Relaxed structures from a DFT study of the (40-43)[1-210] symmetric tilt grain boundary in hcp Ru

They can include metastable forms and reference structures, such as a clean host or a free molecule. Learned potentials proposed many of the starting structures, and made any amorphous part.

One form of the boundary (Ru112), relaxed in r2SCAN:
112
Lattice="2.7041 0 0 -1.3521 18.4401 0 0 0 30.6939" pbc="T T T"
Ru 0.676 13.618 0.202
Ru -0.676 11.362 0.255
Ru 0.676 0.037 0.844
Ru 0.676 16.201 0.92
Ru 2.028 4.919 1.291
Ru 0.676 2.614 1.439
Ru 0.676 9.708 1.823
Ru 2.028 7.489 1.915
Ru -0.676 14.475 2.363
Ru 0.676 12.217 2.452
Ru 2.028 0.96 3.033
Ru -0.676 17.127 3.087
Ru 0.676 5.845 3.427
Ru 2.028 3.549 3.537
Ru -0.676 10.561 4.033
Ru 0.676 8.368 4.135
Ru 0.676 15.35 4.485
Ru -0.676 13.061 4.627
Ru 0.676 1.956 5.152
Ru 0.676 18.108 5.348
Ru 0.676 4.476 5.547
Ru 2.028 6.709 5.624
Ru 0.676 11.337 6.281
Ru -0.676 16.117 6.521
Ru 2.028 9.126 6.576
Ru 0.676 13.888 6.742
Ru 2.028 3.279 7.432
Ru 0.676 0.952 7.465
Ru 0.676 5.729 7.68
Ru 0.676 17.425 8.272
Ru -0.676 12.344 8.361
Ru 0.676 9.881 8.812
Ru -0.676 14.892 8.791
Ru 2.028 7.536 8.927
Ru 0.676 2.587 9.625
Ru 2.028 4.812 9.715
Ru 0.676 0.058 10.35
Ru 0.676 16.281 10.461
Ru -0.676 11.382 10.69
Ru 0.676 13.641 10.657
Ru 0.676 6.606 11.117
Ru 2.028 8.863 11.174
Ru 2.028 1.742 11.833
Ru 0.676 4.015 11.888
Ru -0.676 15.311 12.411
Ru 0.676 17.644 12.559
Ru 0.676 10.514 12.79
Ru -0.676 12.768 12.946
Ru 2.028 5.701 13.353
Ru 0.676 7.964 13.386
Ru 0.676 0.883 14.043
Ru 2.028 3.14 14.063
Ru 0.676 14.426 14.529
Ru -0.676 16.719 14.669
Ru -0.676 9.609 14.974
Ru 0.676 11.861 15.09
Ru 0.676 4.822 15.549
Ru 2.028 7.079 15.602
Ru 0.676 18.403 16.191
Ru 0.676 2.239 16.267
Ru -0.676 13.521 16.638
Ru 0.676 15.826 16.785
Ru 0.676 8.732 17.17
Ru -0.676 10.951 17.262
Ru 2.028 3.965 17.71
Ru 0.676 6.223 17.799
Ru 2.028 1.313 18.434
Ru -0.676 17.48 18.38
Ru 0.676 12.595 18.774
Ru -0.676 14.891 18.884
Ru 2.028 7.879 19.38
Ru 0.676 10.072 19.482
Ru 0.676 3.09 19.832
Ru 2.028 5.379 19.974
Ru 0.676 16.484 20.499
Ru 0.676 0.332 20.695
Ru 0.676 13.964 20.894
Ru -0.676 11.731 20.971
Ru 0.676 7.103 21.628
Ru 2.028 2.323 21.868
Ru -0.676 9.314 21.923
Ru 0.676 4.553 22.089
Ru -0.676 15.161 22.779
Ru 0.676 17.488 22.812
Ru 0.676 12.711 23.027
Ru 0.676 1.015 23.619
Ru 2.028 6.096 23.708
Ru 2.028 3.548 24.138
Ru 0.676 8.559 24.159
Ru -0.676 10.904 24.274
Ru 0.676 15.853 24.972
Ru -0.676 13.628 25.062
Ru 0.676 18.382 25.697
Ru 0.676 2.159 25.808
Ru 0.676 4.799 26.004
Ru 2.028 7.058 26.037
Ru -0.676 9.577 26.521
Ru 0.676 11.835 26.464
Ru 0.676 14.425 27.234
Ru -0.676 16.698 27.18
Ru 2.028 3.129 27.758
Ru 0.676 0.796 27.906
Ru 0.676 7.927 28.137
Ru 2.028 5.672 28.293
Ru 0.676 10.476 28.733
Ru -0.676 12.739 28.7
Ru -0.676 15.3 29.41
Ru 0.676 17.557 29.39
Ru 0.676 4.014 29.876
Ru 2.028 1.721 30.016
Ru 2.028 8.831 30.321
Ru 0.676 6.579 30.437

One form of the boundary (Ru108), relaxed in r2SCAN:
108
Lattice="2.7041 0 0 -1.3521 18.4401 0 0 0 29.53" pbc="T T T"
Ru 0.676 1.685 0.143
Ru 2.028 6.526 0.587
Ru 0.676 8.827 0.603
Ru 0.676 11.467 1.417
Ru -0.676 13.714 1.46
Ru 2.028 0.007 1.807
Ru 0.676 4.825 2.04
Ru -0.676 16.21 2.069
Ru 2.028 2.561 2.238
Ru 0.676 7.483 2.749
Ru -0.676 9.78 2.79
Ru -0.676 12.331 3.719
Ru 0.676 14.579 3.783
Ru 0.676 0.918 3.912
Ru 2.028 5.751 4.078
Ru 0.676 3.431 4.333
Ru 0.676 17.114 4.256
Ru 2.028 8.323 4.863
Ru 0.676 10.567 5.023
Ru 2.028 1.916 6.206
Ru 2.028 4.463 6.206
Ru 0.676 6.613 6.206
Ru 0.676 13.136 6.206
Ru -0.676 15.424 6.206
Ru -0.676 18.148 6.206
Ru 0.676 10.567 7.389
Ru 2.028 8.323 7.548
Ru 0.676 3.431 8.078
Ru 0.676 17.114 8.156
Ru 2.028 5.751 8.333
Ru 0.676 0.918 8.5
Ru 0.676 14.579 8.628
Ru -0.676 12.331 8.692
Ru -0.676 9.78 9.621
Ru 0.676 7.483 9.663
Ru 2.028 2.561 10.173
Ru -0.676 16.21 10.342
Ru 0.676 4.825 10.372
Ru 2.028 0.007 10.605
Ru 0.676 11.467 10.994
Ru -0.676 13.714 10.952
Ru 2.028 6.526 11.824
Ru 0.676 8.827 11.809
Ru 0.676 1.685 12.268
Ru 2.028 3.935 12.472
Ru 0.676 15.365 12.537
Ru -0.676 17.599 12.762
Ru -0.676 10.544 13.192
Ru 0.676 12.83 13.191
Ru 0.676 5.61 13.986
Ru 2.028 7.897 13.985
Ru 2.028 0.841 14.414
Ru 0.676 3.075 14.64
Ru -0.676 14.505 14.704
Ru 0.676 16.756 14.908
Ru 0.676 9.613 15.368
Ru -0.676 11.914 15.353
Ru 2.028 4.726 16.225
Ru 0.676 6.973 16.182
Ru -0.676 18.433 16.572
Ru 2.028 2.23 16.834
Ru 0.676 13.615 16.805
Ru -0.676 15.879 17.003
Ru 0.676 10.957 17.514
Ru 2.028 8.66 17.555
Ru 0.676 3.861 18.548
Ru 2.028 6.109 18.484
Ru 0.676 17.522 18.677
Ru -0.676 12.689 18.843
Ru 0.676 1.326 19.021
Ru 0.676 15.009 19.098
Ru -0.676 10.117 19.628
Ru 0.676 7.873 19.788
Ru 2.028 0.292 20.971
Ru 2.028 3.016 20.971
Ru 0.676 5.304 20.971
Ru 0.676 11.827 20.971
Ru -0.676 13.978 20.971
Ru -0.676 16.524 20.971
Ru 0.676 7.873 22.154
Ru -0.676 10.117 22.313
Ru 0.676 15.009 22.843
Ru 0.676 1.326 22.921
Ru -0.676 12.689 23.098
Ru 0.676 17.522 23.265
Ru 0.676 3.861 23.393
Ru 2.028 6.109 23.457
Ru 2.028 8.66 24.386
Ru 0.676 10.957 24.428
Ru -0.676 15.879 24.938
Ru 2.028 2.23 25.107
Ru 0.676 13.615 25.137
Ru -0.676 18.433 25.37
Ru 2.028 4.726 25.717
Ru 0.676 6.973 25.759
Ru 0.676 9.613 26.574
Ru -0.676 11.914 26.589
Ru 0.676 16.756 27.033
Ru -0.676 14.505 27.237
Ru 0.676 3.075 27.302
Ru 2.028 0.841 27.527
Ru 0.676 5.61 27.956
Ru 2.028 7.897 27.957
Ru -0.676 10.544 28.75
Ru 0.676 12.83 28.751
Ru -0.676 17.599 29.179
Ru 0.676 15.365 29.405
Ru 2.028 3.935 29.469

One form of the boundary (Ru112), relaxed in r2SCAN:
112
Lattice="2.7041 0 0 -1.3521 18.4401 0 0 0 30.6428" pbc="T T T"
Ru 0.676 1.983 0.214
Ru 2.028 4.244 0.187
Ru 2.028 6.834 0.91
Ru 0.676 9.116 0.884
Ru -0.676 13.938 1.253
Ru 0.676 11.669 1.47
Ru 2.028 0.339 1.769
Ru -0.676 16.555 1.842
Ru 0.676 5.098 2.329
Ru 2.028 2.815 2.409
Ru 0.676 7.772 3.136
Ru -0.676 10.046 3.083
Ru 0.676 14.864 3.321
Ru -0.676 12.559 3.625
Ru 0.676 17.495 4.02
Ru 0.676 1.224 4.095
Ru 0.676 3.709 4.534
Ru 2.028 5.976 4.458
Ru 2.028 8.602 5.33
Ru -0.676 15.801 5.31
Ru 0.676 10.974 5.374
Ru 0.676 13.637 5.594
Ru 2.028 4.444 6.531
Ru -0.676 18.014 6.536
Ru 2.028 1.801 6.586
Ru 0.676 6.671 6.602
Ru -0.676 12.429 7.324
Ru -0.676 15.09 7.595
Ru 2.028 8.18 8.131
Ru 0.676 10.37 8.119
Ru 0.676 3.293 8.412
Ru 2.028 5.603 8.736
Ru 0.676 16.91 8.83
Ru 0.676 0.751 8.895
Ru 0.676 14.168 9.57
Ru -0.676 11.921 9.764
Ru 0.676 7.234 10.227
Ru -0.676 9.458 10.37
Ru 2.028 2.342 10.567
Ru 0.676 4.629 10.79
Ru -0.676 15.938 11.056
Ru 0.676 18.213 11.11
Ru 0.676 11.12 11.869
Ru -0.676 13.402 11.865
Ru 2.028 6.284 12.351
Ru 0.676 8.549 12.5
Ru 0.676 1.454 12.717
Ru 2.028 3.709 12.9
Ru 0.676 15.081 13.297
Ru -0.676 17.339 13.325
Ru -0.676 10.224 14.039
Ru 0.676 12.509 14.056
Ru 0.676 5.391 14.47
Ru 2.028 7.651 14.637
Ru 2.028 0.549 14.899
Ru 0.676 2.808 15.033
Ru -0.676 14.196 15.509
Ru 0.676 16.457 15.535
Ru 0.676 9.324 16.206
Ru -0.676 11.606 16.232
Ru 2.028 4.502 16.574
Ru 0.676 6.771 16.792
Ru -0.676 18.101 17.091
Ru 2.028 1.885 17.163
Ru 0.676 13.342 17.651
Ru -0.676 15.625 17.73
Ru 2.028 8.395 18.404
Ru 0.676 10.668 18.457
Ru 0.676 3.576 18.642
Ru 2.028 5.881 18.947
Ru 0.676 0.946 19.342
Ru 0.676 17.216 19.416
Ru -0.676 12.465 19.78
Ru 0.676 14.731 19.855
Ru 2.028 2.639 20.631
Ru 0.676 7.466 20.696
Ru -0.676 9.838 20.651
Ru 0.676 4.803 20.916
Ru 2.028 0.426 21.857
Ru 0.676 11.769 21.923
Ru -0.676 13.996 21.853
Ru -0.676 16.64 21.907
Ru 2.028 6.011 22.645
Ru 2.028 3.35 22.916
Ru 0.676 8.07 23.441
Ru -0.676 10.26 23.452
Ru 0.676 15.147 23.734
Ru -0.676 12.837 24.057
Ru 0.676 1.53 24.151
Ru 0.676 17.689 24.216
Ru 0.676 4.272 24.891
Ru 2.028 6.519 25.085
Ru 0.676 11.206 25.548
Ru 2.028 8.982 25.691
Ru -0.676 16.098 25.888
Ru 0.676 13.811 26.112
Ru 0.676 0.227 26.432
Ru 2.028 2.502 26.378
Ru 2.028 5.038 27.187
Ru 0.676 7.32 27.191
Ru -0.676 12.157 27.673
Ru 0.676 9.891 27.821
Ru 0.676 16.986 28.039
Ru -0.676 14.731 28.221
Ru 2.028 1.101 28.647
Ru 0.676 3.359 28.618
Ru 0.676 5.931 29.378
Ru 2.028 8.216 29.361
Ru 0.676 13.049 29.792
Ru -0.676 10.789 29.959
Ru -0.676 17.891 30.221
Ru 0.676 15.632 30.354

The cleaved cell (Ru112), relaxed in r2SCAN:
112
Lattice="2.7041 0 0 -1.3521 18.4401 0 0 0 43.6939" pbc="T T F"
Ru 0.677 2.629 6.953
Ru 2.029 4.854 7.008
Ru 0.677 0.046 7.52
Ru 0.677 16.267 7.471
Ru -0.675 11.432 7.978
Ru 0.677 13.656 8.032
Ru 0.677 6.59 8.434
Ru 2.029 8.816 8.547
Ru 2.029 1.744 9.005
Ru 0.677 3.997 9.062
Ru -0.675 15.366 9.514
Ru 0.677 17.617 9.606
Ru 0.677 10.525 10.027
Ru -0.675 12.783 10.108
Ru 2.029 5.693 10.573
Ru 0.677 7.979 10.651
Ru 0.677 0.853 11.196
Ru 2.029 3.125 11.266
Ru 0.677 14.458 11.689
Ru -0.675 16.732 11.801
Ru -0.675 9.619 12.216
Ru 0.677 11.871 12.305
Ru 0.677 4.807 12.766
Ru 2.029 7.066 12.846
Ru 0.677 18.399 13.348
Ru 0.677 2.23 13.445
Ru -0.675 13.542 13.807
Ru 0.677 15.845 13.939
Ru 0.677 8.733 14.399
Ru -0.675 10.965 14.47
Ru 2.029 3.949 14.916
Ru 0.677 6.217 15.014
Ru 2.029 1.318 15.612
Ru -0.675 17.488 15.555
Ru 0.677 12.614 15.96
Ru -0.675 14.908 16.047
Ru 2.029 7.879 16.596
Ru 0.677 10.084 16.679
Ru 0.677 3.076 17.036
Ru 2.029 5.373 17.181
Ru 0.677 16.504 17.66
Ru 0.677 0.351 17.883
Ru -0.675 11.753 18.148
Ru 0.677 13.99 18.071
Ru 0.677 7.126 18.837
Ru 2.029 2.334 19.08
Ru -0.675 9.34 19.129
Ru 0.677 4.566 19.293
Ru -0.675 15.131 19.982
Ru 0.677 17.465 19.988
Ru 0.677 12.708 20.203
Ru 0.677 0.983 20.795
Ru 2.029 6.112 20.919
Ru 2.029 3.571 21.336
Ru 0.677 8.567 21.347
Ru -0.675 10.918 21.482
Ru 0.677 15.857 22.162
Ru -0.675 13.628 22.255
Ru 0.677 18.395 22.879
Ru 0.677 2.171 22.984
Ru 0.677 4.817 23.199
Ru 2.029 7.073 23.244
Ru -0.675 9.587 23.731
Ru 0.677 11.843 23.668
Ru 0.677 14.428 24.42
Ru -0.675 16.709 24.356
Ru 2.029 3.141 24.946
Ru 0.677 0.812 25.083
Ru 0.677 7.937 25.349
Ru 2.029 5.682 25.495
Ru 0.677 10.483 25.937
Ru -0.675 12.75 25.906
Ru -0.675 15.311 26.59
Ru 0.677 17.574 26.557
Ru 0.677 4.031 27.075
Ru 2.029 1.737 27.191
Ru 2.029 8.835 27.535
Ru 0.677 6.58 27.649
Ru -0.675 11.378 28.149
Ru 0.677 13.644 28.099
Ru 0.677 0.053 28.697
Ru 0.677 16.214 28.773
Ru 2.029 4.923 29.219
Ru 0.677 2.63 29.31
Ru 0.677 9.717 29.712
Ru 2.029 7.468 29.83
Ru 0.677 12.269 30.341
Ru -0.675 14.539 30.272
Ru 2.029 0.945 30.86
Ru -0.675 17.118 30.932
Ru 2.029 3.52 31.443
Ru 0.677 5.816 31.38
Ru -0.675 10.596 31.853
Ru 0.677 8.338 32.023
Ru 0.677 15.443 32.436
Ru -0.675 13.155 32.504
Ru 0.677 1.871 33.027
Ru 0.677 18.04 33.127
Ru 0.677 4.365 33.508
Ru 2.029 6.607 33.729
Ru 0.677 11.497 34.07
Ru -0.675 9.268 34.175
Ru -0.675 16.318 34.621
Ru 0.677 14.05 34.702
Ru 0.677 0.561 35.243
Ru 2.029 2.885 35.176
Ru 0.677 5.44 35.682
Ru 2.029 7.673 36.071
Ru 0.677 10.096 36.197
Ru -0.675 12.356 36.179
Ru 0.677 17.223 36.641
Ru -0.675 14.986 36.741

The cleaved cell (Ru112, net moment 0.2 μB), relaxed in r2SCAN:
112
Lattice="2.7041 0 0 -1.3521 18.4401 0 0 0 43.6939" pbc="T T F"
Ru 2.029 3.479 6.956
Ru 0.677 5.772 7.017
Ru 0.677 1.078 7.091
Ru 0.677 17.266 7.472
Ru -0.675 12.252 7.928
Ru -0.675 14.869 7.968
Ru 2.029 7.505 8.432
Ru 0.677 9.874 8.515
Ru 0.677 2.673 8.982
Ru 2.029 4.904 9.055
Ru 0.677 -0.001 9.435
Ru 0.677 16.205 9.661
Ru 0.677 13.615 9.962
Ru -0.675 11.375 10.166
Ru 0.677 6.583 10.569
Ru 2.029 8.863 10.677
Ru 2.029 1.71 11.125
Ru 0.677 3.999 11.271
Ru -0.675 15.308 11.692
Ru 0.677 17.61 11.793
Ru 0.677 10.494 12.257
Ru -0.675 12.776 12.321
Ru 2.029 5.681 12.76
Ru 0.677 7.941 12.841
Ru 0.677 0.85 13.318
Ru 2.029 3.111 13.401
Ru 0.677 14.441 13.86
Ru -0.675 16.729 13.943
Ru -0.675 9.604 14.411
Ru 0.677 11.874 14.479
Ru 0.677 4.789 14.926
Ru 2.029 7.059 15.021
Ru 0.677 18.393 15.503
Ru 0.677 2.217 15.587
Ru -0.675 13.541 15.99
Ru 0.677 15.836 16.102
Ru 0.677 8.721 16.579
Ru -0.675 10.956 16.652
Ru 2.029 3.929 17.073
Ru 0.677 6.197 17.184
Ru -0.675 17.484 17.705
Ru 2.029 1.308 17.765
Ru 0.677 12.608 18.136
Ru -0.675 14.908 18.22
Ru 2.029 7.867 18.772
Ru 0.677 10.073 18.86
Ru 0.677 3.067 19.196
Ru 2.029 5.357 19.349
Ru 0.677 16.502 19.831
Ru 0.677 0.343 20.027
Ru 0.677 13.988 20.244
Ru -0.675 11.748 20.33
Ru 0.677 7.104 21.012
Ru 2.029 2.31 21.237
Ru -0.675 9.319 21.295
Ru 0.677 4.545 21.457
Ru -0.675 15.164 22.143
Ru 0.677 17.489 22.151
Ru 0.677 12.719 22.379
Ru 0.677 1.005 22.987
Ru 2.029 6.089 23.085
Ru 2.029 3.546 23.505
Ru 0.677 8.558 23.517
Ru -0.675 10.912 23.638
Ru 0.677 15.86 24.332
Ru -0.675 13.633 24.422
Ru 0.677 18.388 25.063
Ru 0.677 2.166 25.173
Ru 0.677 4.803 25.369
Ru 2.029 7.062 25.408
Ru 0.677 11.841 25.828
Ru -0.675 9.579 25.888
Ru -0.675 16.704 26.537
Ru 0.677 14.426 26.591
Ru 2.029 3.135 27.13
Ru 0.677 0.806 27.266
Ru 0.677 7.924 27.512
Ru 2.029 5.673 27.661
Ru 0.677 10.475 28.091
Ru -0.675 12.746 28.073
Ru 0.677 17.573 28.74
Ru -0.675 15.311 28.761
Ru 0.677 4.02 29.253
Ru 2.029 1.733 29.38
Ru 2.029 8.834 29.688
Ru 0.677 6.565 29.817
Ru -0.675 11.37 30.315
Ru 0.677 13.631 30.254
Ru 0.677 0.04 30.879
Ru 0.677 16.208 30.948
Ru 2.029 4.896 31.388
Ru 0.677 2.629 31.508
Ru 0.677 9.707 31.853
Ru 2.029 7.457 31.966
Ru -0.675 14.531 32.43
Ru 0.677 12.257 32.489
Ru 2.029 0.974 33.064
Ru -0.675 17.116 33.129
Ru 0.677 5.782 33.574
Ru 2.029 3.529 33.68
Ru -0.675 10.597 34.066
Ru 0.677 8.356 34.152
Ru 0.677 15.413 34.633
Ru -0.675 13.157 34.683
Ru 0.677 1.814 35.159
Ru 0.677 18.018 35.266
Ru 0.677 4.445 35.722
Ru 2.029 6.656 35.651
Ru -0.675 9.244 36.202
Ru 0.677 11.461 36.159
Ru 0.677 14.041 36.738
Ru -0.675 16.268 36.682
